Relaxed structures from a DFT study of P substituting for Mo at the (112)[1-10] symmetric tilt grain boundary in C11b MoSi2

They can include metastable forms and reference structures, such as a clean host or a free molecule. Learned potentials proposed many of the starting structures, and made any amorphous part.

A periodic cell (Mo55PSi112), relaxed in r2SCAN with the first 20 atoms held:
168
Lattice="9.056 0 0 4.528 9.0347 0 0 0 28.2001" pbc="T T T"
Mo 1.132 0.516 0
Mo 5.66 0.516 0
Mo 5.66 5.033 0
Mo 10.188 5.033 0
Si 3.396 4.014 1.13
Si 7.924 4.014 1.13
Si 7.924 8.532 1.13
Si 12.452 8.532 1.13
Si 5.66 2.734 1.343
Si 10.188 2.734 1.343
Si 5.66 7.251 1.343
Si 10.188 7.251 1.343
Si 5.66 2.734 26.857
Si 10.188 2.734 26.857
Si 5.66 7.251 26.857
Si 10.188 7.251 26.857
Si 3.396 4.014 27.07
Si 7.924 4.014 27.07
Si 7.924 8.532 27.07
Si 12.452 8.532 27.07
Mo 3.396 1.693 2.194
Mo 7.924 1.693 2.195
Mo 3.396 6.21 2.193
Mo 7.924 6.21 2.194
Si 1.132 0.557 2.738
Si 5.66 0.557 2.738
Si 5.66 5.074 2.737
Si 10.188 5.074 2.737
Si 3.396 3.955 3.549
Si 7.924 3.955 3.548
Si 7.924 8.472 3.549
Si 12.452 8.473 3.548
Mo 5.66 2.819 4.079
Mo 10.188 2.819 4.079
Mo 5.66 7.336 4.079
Mo 10.188 7.336 4.079
Si 3.396 1.699 4.731
Si 7.924 1.7 4.732
Si 3.396 6.217 4.731
Si 7.925 6.217 4.732
Si 1.132 0.549 5.398
Si 5.66 0.55 5.399
Si 5.66 5.067 5.395
Si 10.188 5.066 5.396
Mo 3.396 3.951 6.072
Mo 7.924 3.951 6.073
Mo 7.925 8.469 6.074
Mo 12.451 8.47 6.071
Si 5.66 2.829 6.685
Si 10.188 2.83 6.685
Si 5.66 7.348 6.685
Si 10.188 7.348 6.686
Si 3.395 1.682 7.378
Si 7.924 1.683 7.382
Si 3.396 6.202 7.37
Si 7.924 6.2 7.379
Mo 1.131 0.559 7.991
Mo 5.66 0.561 7.997
Mo 5.663 5.078 7.985
Mo 10.185 5.078 7.991
Si 3.399 3.968 8.68
Si 7.925 3.965 8.673
Si 7.923 8.484 8.673
Si 12.451 8.481 8.67
Si 5.66 2.809 9.315
Si 10.193 2.806 9.314
Si 5.661 7.33 9.328
Si 10.184 7.331 9.338
Mo 3.384 1.691 9.983
Mo 7.936 1.69 9.994
Mo 3.391 6.215 9.951
Mo 7.928 6.214 9.991
Si 5.65 0.548 10.531
Si 1.129 0.551 10.529
Si 5.672 5.072 10.525
Si 10.197 5.066 10.518
Si 3.427 4.001 11.342
Si 7.897 3.964 11.33
Si 7.912 8.469 11.337
Si 12.438 8.452 11.35
Mo 5.687 2.792 11.813
Mo 10.149 2.808 11.915
Mo 5.649 7.327 11.866
Mo 10.171 7.324 11.888
Si 3.486 1.807 12.692
Si 7.89 1.754 12.745
Si 3.396 6.262 12.678
Si 7.828 6.284 12.753
Si 1.094 0.464 12.958
Si 5.67 0.501 12.963
Si 5.552 4.968 12.992
Si 10.033 5.053 12.959
P 2.139 3.273 14.1
Mo 7.893 3.962 14.1
Mo 12.437 8.491 14.1
Mo 7.886 8.551 14.1
Si 1.093 0.464 15.242
Si 5.67 0.501 15.237
Si 5.549 4.968 15.209
Si 10.032 5.053 15.242
Si 7.827 6.284 15.446
Si 3.486 1.807 15.508
Si 7.89 1.754 15.455
Si 3.396 6.262 15.522
Mo 10.149 2.808 16.285
Mo 5.648 7.327 16.334
Mo 10.171 7.324 16.312
Mo 5.687 2.792 16.387
Si 3.427 4.001 16.858
Si 7.897 3.964 16.87
Si 7.912 8.468 16.863
Si 12.438 8.452 16.851
Si 5.65 0.548 17.669
Si 1.129 0.551 17.671
Si 5.672 5.072 17.675
Si 10.196 5.067 17.682
Mo 3.384 1.691 18.217
Mo 7.936 1.689 18.206
Mo 3.391 6.215 18.249
Mo 7.928 6.214 18.209
Si 5.66 2.81 18.885
Si 10.193 2.806 18.886
Si 5.661 7.33 18.872
Si 10.184 7.331 18.862
Si 3.399 3.968 19.52
Si 7.925 3.965 19.527
Si 7.923 8.484 19.527
Si 12.451 8.481 19.53
Mo 1.131 0.559 20.209
Mo 5.66 0.561 20.203
Mo 5.662 5.078 20.215
Mo 10.185 5.078 20.209
Si 3.395 1.682 20.822
Si 7.924 1.683 20.818
Si 3.396 6.202 20.83
Si 7.924 6.2 20.821
Si 5.66 2.829 21.515
Si 10.188 2.83 21.515
Si 5.66 7.348 21.515
Si 10.188 7.348 21.514
Mo 3.396 3.951 22.128
Mo 7.924 3.951 22.127
Mo 7.925 8.469 22.125
Mo 12.451 8.47 22.13
Si 1.132 0.55 22.802
Si 5.66 0.55 22.801
Si 5.66 5.067 22.805
Si 10.188 5.066 22.804
Si 3.396 1.699 23.469
Si 7.924 1.7 23.468
Si 3.396 6.217 23.469
Si 7.924 6.217 23.468
Mo 5.66 2.819 24.122
Mo 10.188 2.819 24.121
Mo 5.66 7.336 24.121
Mo 10.188 7.336 24.121
Si 3.396 3.955 24.651
Si 7.924 3.955 24.652
Si 7.924 8.472 24.651
Si 12.452 8.473 24.652
Si 1.132 0.557 25.462
Si 5.66 0.557 25.462
Si 5.66 5.074 25.463
Si 10.188 5.075 25.462
Mo 3.396 1.693 26.006
Mo 7.924 1.692 26.005
Mo 3.396 6.21 26.007
Mo 7.924 6.21 26.006

A periodic cell (Mo55PSi112), relaxed in r2SCAN with the first 20 atoms held:
168
Lattice="9.056 0 0 4.528 9.0347 0 0 0 28.2001" pbc="T T T"
Mo 1.132 0.516 0
Mo 5.66 0.516 0
Mo 5.66 5.033 0
Mo 10.188 5.033 0
Si 3.396 4.014 1.13
Si 7.924 4.014 1.13
Si 7.924 8.532 1.13
Si 12.452 8.532 1.13
Si 5.66 2.734 1.343
Si 10.188 2.734 1.343
Si 5.66 7.251 1.343
Si 10.188 7.251 1.343
Si 5.66 2.734 26.857
Si 10.188 2.734 26.857
Si 5.66 7.251 26.857
Si 10.188 7.251 26.857
Si 3.396 4.014 27.07
Si 7.924 4.014 27.07
Si 7.924 8.532 27.07
Si 12.452 8.532 27.07
Mo 3.396 1.693 2.202
Mo 7.924 1.693 2.202
Mo 3.396 6.209 2.201
Mo 7.924 6.209 2.201
Si 1.132 0.559 2.746
Si 5.66 0.558 2.744
Si 5.66 5.077 2.745
Si 10.188 5.077 2.745
Si 3.395 3.957 3.554
Si 7.924 3.957 3.554
Si 7.923 8.473 3.555
Si 12.452 8.473 3.555
Mo 5.66 2.822 4.092
Mo 10.188 2.821 4.095
Mo 5.66 7.34 4.091
Mo 10.188 7.339 4.091
Si 3.395 1.702 4.739
Si 7.924 1.701 4.739
Si 3.394 6.22 4.741
Si 7.925 6.22 4.741
Si 1.131 0.552 5.418
Si 5.66 0.553 5.409
Si 5.66 5.072 5.408
Si 10.188 5.066 5.409
Mo 3.395 3.957 6.086
Mo 7.924 3.957 6.086
Mo 7.93 8.472 6.089
Mo 12.445 8.472 6.089
Si 5.659 2.84 6.699
Si 10.187 2.835 6.717
Si 5.66 7.355 6.701
Si 10.187 7.351 6.7
Si 3.391 1.686 7.383
Si 7.928 1.686 7.383
Si 3.399 6.203 7.391
Si 7.919 6.203 7.391
Mo 1.131 0.566 8.011
Mo 5.659 0.574 8.026
Mo 5.659 5.09 8.008
Mo 10.187 5.073 8.03
Si 3.4 3.964 8.679
Si 7.919 3.964 8.679
Si 7.918 8.481 8.679
Si 12.457 8.481 8.679
Si 5.659 2.832 9.35
Si 10.187 2.793 9.384
Si 10.187 7.333 9.356
Si 5.659 7.353 9.367
Mo 3.389 1.704 10.01
Mo 7.93 1.704 10.011
Mo 3.385 6.202 10.002
Mo 7.933 6.202 10.001
Si 5.659 0.552 10.546
Si 10.187 5.089 10.533
Si 1.132 0.616 10.595
Si 5.659 5.081 10.559
Si 3.38 3.937 11.345
Si 7.938 3.937 11.346
Si 7.909 8.456 11.328
Si 12.465 8.457 11.329
Mo 5.659 2.829 11.873
Mo 5.659 7.307 11.877
Mo 10.187 7.342 11.892
Si 3.487 1.746 12.67
Si 7.829 1.745 12.67
Si 3.4 6.303 12.753
Si 7.918 6.303 12.753
Si 1.132 0.551 12.935
Si 10.187 4.952 12.854
Si 5.658 0.495 12.963
Si 5.658 5.038 12.99
P 10.186 2.748 13.803
Mo 3.291 3.937 14.056
Mo 8.025 3.938 14.057
Mo 7.918 8.564 14.085
Mo 12.454 8.564 14.086
Si 1.13 0.47 15.203
Si 5.659 0.503 15.227
Si 5.659 5.05 15.209
Si 10.187 5.136 15.166
Si 3.403 6.316 15.428
Si 7.914 6.316 15.428
Si 3.46 1.741 15.5
Si 7.857 1.741 15.501
Mo 10.186 2.839 16.206
Mo 5.658 2.832 16.313
Mo 5.658 7.335 16.317
Mo 10.186 7.355 16.309
Si 3.406 3.969 16.856
Si 7.91 3.969 16.856
Si 7.92 8.471 16.856
Si 12.452 8.471 16.856
Si 1.131 0.574 17.647
Si 10.186 5.088 17.636
Si 5.658 0.565 17.66
Si 5.658 5.091 17.651
Mo 3.38 1.712 18.183
Mo 7.937 1.712 18.183
Mo 3.39 6.216 18.185
Mo 7.927 6.216 18.185
Si 10.187 7.337 18.848
Si 5.659 2.824 18.85
Si 10.187 2.81 18.893
Si 5.659 7.338 18.851
Si 3.399 3.975 19.514
Si 7.919 3.975 19.514
Si 7.922 8.489 19.517
Si 12.452 8.489 19.517
Mo 1.131 0.569 20.183
Mo 5.659 0.573 20.18
Mo 5.659 5.087 20.188
Mo 10.187 5.084 20.172
Si 3.397 1.687 20.813
Si 7.921 1.687 20.813
Si 3.395 6.205 20.807
Si 7.923 6.205 20.807
Si 5.659 2.838 21.502
Si 10.187 2.837 21.507
Si 5.659 7.352 21.503
Si 10.187 7.354 21.5
Mo 3.394 3.957 22.109
Mo 7.924 3.957 22.109
Mo 7.925 8.474 22.108
Mo 12.45 8.474 22.108
Si 1.131 0.551 22.791
Si 5.659 0.552 22.792
Si 5.659 5.07 22.792
Si 10.187 5.07 22.791
Si 3.396 1.702 23.46
Si 7.923 1.702 23.46
Si 3.395 6.221 23.459
Si 7.924 6.221 23.459
Mo 5.66 2.822 24.106
Mo 10.188 2.821 24.106
Mo 5.66 7.34 24.107
Mo 10.188 7.339 24.106
Si 3.396 3.957 24.645
Si 7.923 3.957 24.645
Si 7.924 8.473 24.645
Si 12.452 8.473 24.645
Si 1.132 0.559 25.457
Si 5.66 0.559 25.457
Si 5.66 5.076 25.457
Si 10.188 5.076 25.457
Mo 3.396 1.693 25.996
Mo 7.924 1.693 25.996
Mo 3.396 6.209 25.997
Mo 7.924 6.209 25.996

A slab (Mo55PSi112), relaxed in r2SCAN with the first 20 atoms held:
168
Lattice="9.056 0 0 4.528 9.0347 0 0 0 40.27" pbc="T T F"
Si 5.659 2.78 17.809
Si 10.187 2.78 17.809
Si 5.659 7.297 17.809
Si 10.187 7.297 17.809
Si 3.395 4.061 18.023
Si 7.923 4.061 18.023
Si 7.923 8.578 18.023
Si 12.451 8.578 18.023
Mo 1.131 0.563 19.155
Mo 5.659 0.563 19.155
Mo 5.659 5.081 19.155
Mo 10.187 5.081 19.155
Si 3.395 4.065 20.284
Si 7.923 4.065 20.284
Si 7.923 8.582 20.284
Si 12.451 8.582 20.284
Si 5.659 2.782 20.499
Si 10.187 2.782 20.499
Si 5.659 7.3 20.499
Si 10.187 7.3 20.499
Si 3.394 2.139 6.498
Si 7.922 2.139 6.498
Si 3.394 6.657 6.498
Si 7.922 6.657 6.498
Mo 5.659 2.81 7.292
Mo 10.187 2.81 7.292
Mo 5.659 7.327 7.292
Mo 10.187 7.327 7.292
Si 3.395 3.994 7.931
Si 7.923 3.994 7.931
Si 7.923 8.511 7.931
Si 12.451 8.511 7.931
Si 1.131 0.598 8.425
Si 5.659 0.598 8.425
Si 5.659 5.115 8.425
Si 10.187 5.115 8.425
Mo 3.395 1.732 9.191
Mo 7.923 1.732 9.191
Mo 3.395 6.25 9.191
Mo 7.923 6.25 9.191
Si 5.659 2.846 9.805
Si 10.187 2.846 9.805
Si 5.659 7.364 9.805
Si 10.187 7.364 9.805
Si 3.395 3.994 10.47
Si 7.923 3.994 10.47
Si 7.923 8.511 10.47
Si 12.451 8.511 10.47
Mo 1.131 0.601 11.131
Mo 5.659 0.601 11.131
Mo 5.659 5.119 11.131
Mo 10.187 5.119 11.131
Si 3.395 1.725 11.763
Si 7.923 1.725 11.763
Si 3.395 6.243 11.763
Si 7.923 6.243 11.763
Si 5.659 2.868 12.448
Si 10.187 2.868 12.448
Si 5.659 7.386 12.448
Si 10.187 7.386 12.448
Mo 3.395 3.997 13.074
Mo 7.923 3.997 13.074
Mo 7.923 8.515 13.074
Mo 12.451 8.515 13.074
Si 1.131 0.598 13.729
Si 5.659 0.598 13.729
Si 5.659 5.115 13.729
Si 10.187 5.115 13.729
Si 3.395 1.743 14.412
Si 7.923 1.743 14.412
Si 3.395 6.261 14.412
Si 7.923 6.261 14.412
Mo 5.659 2.867 15.065
Mo 10.187 2.867 15.065
Mo 5.659 7.384 15.065
Mo 10.187 7.384 15.065
Si 3.395 4.002 15.598
Si 7.923 4.002 15.598
Si 7.923 8.519 15.598
Si 12.451 8.519 15.598
Si 1.131 0.605 16.401
Si 5.659 0.605 16.401
Si 5.659 5.122 16.401
Si 10.187 5.122 16.401
Mo 3.395 1.738 16.956
Mo 7.923 1.738 16.956
Mo 3.395 6.256 16.955
Mo 7.923 6.256 16.955
Mo 3.394 1.742 21.356
Mo 7.922 1.742 21.356
Mo 3.394 6.259 21.356
Mo 7.922 6.259 21.356
Si 1.13 0.607 21.903
Si 5.658 0.606 21.902
Si 5.658 5.124 21.901
Si 10.186 5.124 21.903
Si 3.393 4.004 22.709
Si 7.922 4.003 22.709
Si 7.922 8.522 22.709
Si 12.45 8.522 22.709
Mo 5.657 2.869 23.246
Mo 10.185 2.869 23.248
Mo 5.658 7.386 23.245
Mo 10.185 7.386 23.247
Si 3.393 1.748 23.896
Si 7.921 1.748 23.897
Si 3.392 6.267 23.897
Si 7.922 6.265 23.896
Si 1.128 0.602 24.576
Si 5.658 0.6 24.575
Si 5.657 5.118 24.568
Si 10.185 5.118 24.577
Mo 3.392 4.001 25.241
Mo 7.921 4.001 25.242
Mo 7.922 8.52 25.24
Mo 12.448 8.52 25.237
Si 5.657 2.879 25.855
Si 10.184 2.881 25.864
Si 5.655 7.402 25.855
Si 10.186 7.399 25.863
Si 3.392 1.729 26.543
Si 7.921 1.73 26.549
Si 7.921 6.25 26.54
Si 3.392 6.25 26.54
Mo 1.124 0.614 27.177
Mo 5.661 0.612 27.181
Mo 5.657 5.128 27.166
Mo 10.183 5.127 27.185
Si 3.388 4.014 27.84
Si 7.922 4.007 27.834
Si 7.923 8.53 27.836
Si 12.447 8.529 27.84
Si 5.649 2.856 28.486
Si 10.186 2.858 28.521
Si 5.66 7.38 28.48
Si 10.186 7.372 28.508
Mo 3.383 1.731 29.138
Mo 3.389 6.262 29.128
Mo 7.927 6.252 29.131
Mo 7.927 1.745 29.171
Si 1.13 0.626 29.811
Si 5.65 0.595 29.803
Si 5.66 5.14 29.767
Si 10.187 5.135 29.833
Si 3.405 4.008 30.425
Si 7.9 3.998 30.465
Si 7.936 8.477 30.461
Si 12.442 8.507 30.481
Mo 5.634 2.862 31.021
Mo 5.646 7.398 31.042
Mo 10.195 7.335 31.107
Mo 10.237 2.893 31.167
Si 3.424 1.689 31.744
Si 7.858 1.732 31.822
Si 3.419 6.303 31.796
Si 7.841 6.271 31.823
Si 5.562 5.099 32.311
Si 1.179 0.564 32.447
Si 5.657 0.623 32.42
Si 9.983 5.118 32.471
Mo 7.763 3.991 32.945
Mo 7.944 8.447 32.971
Mo 12.477 8.491 32.979
P 2.405 3.591 33.381
Si 4.899 3.064 33.517
Si 5.695 7.536 33.693
Si 9.506 2.435 33.766
Si 10.229 7.737 33.781

A slab (Mo55PSi112), relaxed in r2SCAN with the first 20 atoms held:
168
Lattice="9.056 0 0 4.528 9.0347 0 0 0 40.27" pbc="T T F"
Si 5.659 2.78 17.809
Si 10.187 2.78 17.809
Si 5.659 7.297 17.809
Si 10.187 7.297 17.809
Si 3.395 4.061 18.023
Si 7.923 4.061 18.023
Si 7.923 8.578 18.023
Si 12.451 8.578 18.023
Mo 1.131 0.563 19.155
Mo 5.659 0.563 19.155
Mo 5.659 5.081 19.155
Mo 10.187 5.081 19.155
Si 3.395 4.065 20.284
Si 7.923 4.065 20.284
Si 7.923 8.582 20.284
Si 12.451 8.582 20.284
Si 5.659 2.782 20.499
Si 10.187 2.782 20.499
Si 5.659 7.3 20.499
Si 10.187 7.3 20.499
P 3.391 3.888 5.791
Si 7.922 2.112 6.516
Si 7.922 6.577 6.503
Si 3.394 1.641 6.631
Si 3.393 6.307 6.596
Mo 5.592 2.837 7.237
Mo 10.253 2.838 7.237
Mo 5.641 7.306 7.299
Mo 10.202 7.306 7.299
Si 7.922 3.989 7.908
Si 7.922 8.489 7.875
Si 12.45 8.459 7.875
Si 3.395 3.983 8.024
Si 1.106 0.604 8.373
Si 5.682 0.603 8.372
Si 5.659 5.112 8.46
Si 10.185 5.113 8.459
Mo 3.394 1.743 9.203
Mo 7.922 1.728 9.181
Mo 3.394 6.229 9.214
Mo 7.922 6.241 9.182
Si 5.662 2.838 9.786
Si 10.183 2.839 9.786
Si 5.662 7.371 9.799
Si 10.182 7.371 9.799
Si 12.45 8.521 10.444
Si 3.394 3.981 10.524
Si 7.922 3.983 10.463
Si 7.922 8.507 10.46
Mo 1.133 0.597 11.128
Mo 5.655 0.597 11.129
Mo 5.662 5.115 11.133
Mo 10.182 5.115 11.133
Si 3.394 1.709 11.774
Si 7.922 1.72 11.752
Si 3.394 6.246 11.775
Si 7.922 6.239 11.764
Si 5.66 2.866 12.442
Si 10.184 2.866 12.442
Si 5.659 7.386 12.444
Si 10.186 7.386 12.444
Mo 3.394 3.994 13.081
Mo 7.922 3.993 13.073
Mo 7.922 8.509 13.075
Mo 12.45 8.51 13.072
Si 1.131 0.596 13.723
Si 5.658 0.596 13.723
Si 5.66 5.112 13.732
Si 10.185 5.112 13.731
Si 3.394 1.74 14.414
Si 7.922 1.741 14.409
Si 3.394 6.259 14.414
Si 7.922 6.258 14.411
Mo 5.658 2.864 15.065
Mo 10.187 2.864 15.065
Mo 5.658 7.382 15.065
Mo 10.187 7.382 15.065
Si 3.394 3.999 15.602
Si 7.922 3.999 15.597
Si 7.923 8.516 15.598
Si 12.45 8.518 15.596
Si 1.13 0.604 16.4
Si 5.659 0.604 16.4
Si 5.659 5.121 16.401
Si 10.186 5.121 16.401
Mo 3.395 1.737 16.956
Mo 7.923 1.738 16.955
Mo 3.395 6.256 16.957
Mo 7.923 6.255 16.955
Mo 3.395 1.741 21.355
Mo 7.923 1.741 21.356
Mo 3.395 6.259 21.357
Mo 7.923 6.259 21.355
Si 1.131 0.606 21.903
Si 5.659 0.607 21.903
Si 5.659 5.124 21.903
Si 10.187 5.124 21.903
Si 3.395 4.005 22.711
Si 7.923 4.003 22.71
Si 7.923 8.521 22.709
Si 12.451 8.521 22.711
Mo 5.659 2.868 23.246
Mo 10.187 2.868 23.246
Mo 5.66 7.386 23.245
Mo 10.186 7.386 23.245
Si 3.395 1.748 23.894
Si 7.923 1.747 23.899
Si 3.395 6.267 23.901
Si 7.923 6.265 23.896
Si 1.13 0.6 24.576
Si 5.66 0.6 24.576
Si 5.659 5.118 24.573
Si 10.187 5.118 24.573
Mo 3.395 4.003 25.241
Mo 7.923 4.001 25.241
Mo 7.923 8.517 25.237
Mo 12.451 8.517 25.241
Si 5.658 2.879 25.859
Si 10.187 2.879 25.859
Si 5.656 7.398 25.863
Si 10.189 7.398 25.863
Si 3.395 1.728 26.534
Si 7.923 6.249 26.539
Si 7.923 1.732 26.555
Si 3.395 6.248 26.554
Mo 1.121 0.607 27.175
Mo 5.669 0.608 27.176
Mo 5.658 5.131 27.177
Mo 10.188 5.131 27.177
Si 7.923 4.006 27.836
Si 7.923 8.528 27.834
Si 3.395 4.012 27.857
Si 12.451 8.529 27.851
Si 5.649 2.857 28.492
Si 10.196 2.857 28.492
Si 5.657 7.378 28.506
Si 10.189 7.378 28.506
Mo 3.395 1.725 29.101
Mo 7.923 6.254 29.131
Mo 7.923 1.752 29.171
Mo 3.395 6.255 29.179
Si 1.127 0.607 29.806
Si 5.663 0.607 29.806
Si 5.662 5.138 29.791
Si 10.184 5.138 29.791
Si 3.395 3.979 30.522
Si 7.923 3.997 30.462
Si 7.923 8.486 30.451
Si 12.451 8.514 30.504
Mo 5.617 2.863 31.068
Mo 10.23 2.864 31.067
Mo 5.65 7.381 31.08
Mo 10.196 7.381 31.079
Si 3.396 1.68 31.659
Si 7.923 6.283 31.817
Si 7.923 1.781 31.899
Si 3.396 6.275 31.897
Si 5.614 5.068 32.331
Si 10.233 5.068 32.331
Si 1.166 0.671 32.422
Si 5.625 0.67 32.421
Mo 7.923 4.031 32.957
Mo 7.924 8.47 32.96
Mo 12.452 8.51 32.996
Si 5.823 3.007 33.653
Si 10.022 3.007 33.653
Si 5.66 7.782 33.761
Si 10.188 7.78 33.76
